Relaxed point defects in PdCs2F6 (Fm-3m)

Each is one defect in a periodic cell, named by the atoms that it adds and removes. Nearby atoms may have rearranged, and its site needn't be the most stable one. Unless it was free, the lattice is the bulk crystal's, which may come from another functional.

One interstitial H atom (Cs12F36HPd6, charge +1), loosely relaxed in r2SCAN+rVV10:
55
Lattice="8.8688 -4.4344 4.4344 8.8688 4.4344 -4.4344 4.4344 8.8688 4.4344" pbc="T T T"
F 9.105 4.249 -2.52
Cs 11.175 6.678 -2.19
Cs 10.967 2.127 -1.801
F 6.292 4.376 -0.174
F 8.908 6.975 -0.151
F 4.358 2.494 -0.095
F 10.814 8.922 -0.09
F 15.229 4.443 0.047
F 13.305 6.356 0.034
F 13.449 11.16 0
F 6.817 -0.036 0.104
Pd 8.738 -0.024 0.131
F 13.306 2.507 0.111
F 11.38 4.448 0.091
Pd 13.305 4.432 0.069
F 10.663 -0.019 0.162
F 8.717 1.904 0.15
F 4.385 4.459 1.785
Cs 6.598 6.572 1.782
F 8.847 8.854 1.804
F 17.561 9.16 1.942
F 13.32 4.461 1.989
F 8.734 -0.021 2.052
Cs 15.6 2.175 2.116
Cs 6.539 2.258 2.24
Cs 11.083 6.734 2.151
Cs 15.454 6.714 2.248
Cs 11.068 11.029 2.202
Cs 10.979 2.315 2.29
Cs 6.71 -2.221 2.384
F 13.225 -0.033 2.373
F 17.791 4.499 2.391
F 8.674 4.675 2.545
F 4.413 -0.051 2.577
F 13.201 8.862 2.64
F 11.314 0.012 4.337
Pd 13.232 -0.019 4.292
F 13.245 1.908 4.255
F 15.837 4.446 4.271
Pd 17.76 4.467 4.311
F 17.761 6.39 4.343
F 9.276 -2.757 4.431
F 8.392 6.769 4.432
H 7.514 7.534 4.448
Pd 4.724 8.628 4.435
F 20.585 8.797 4.421
F 8.834 2.864 4.485
F 6.738 4.565 4.461
Pd 8.64 4.738 4.461
F 10.554 4.892 4.459
F 13.192 6.924 4.531
F 6.758 8.414 4.455
Cs 15.55 6.627 6.542
Cs 11.104 2.259 6.575
F 13.569 4.226 6.953
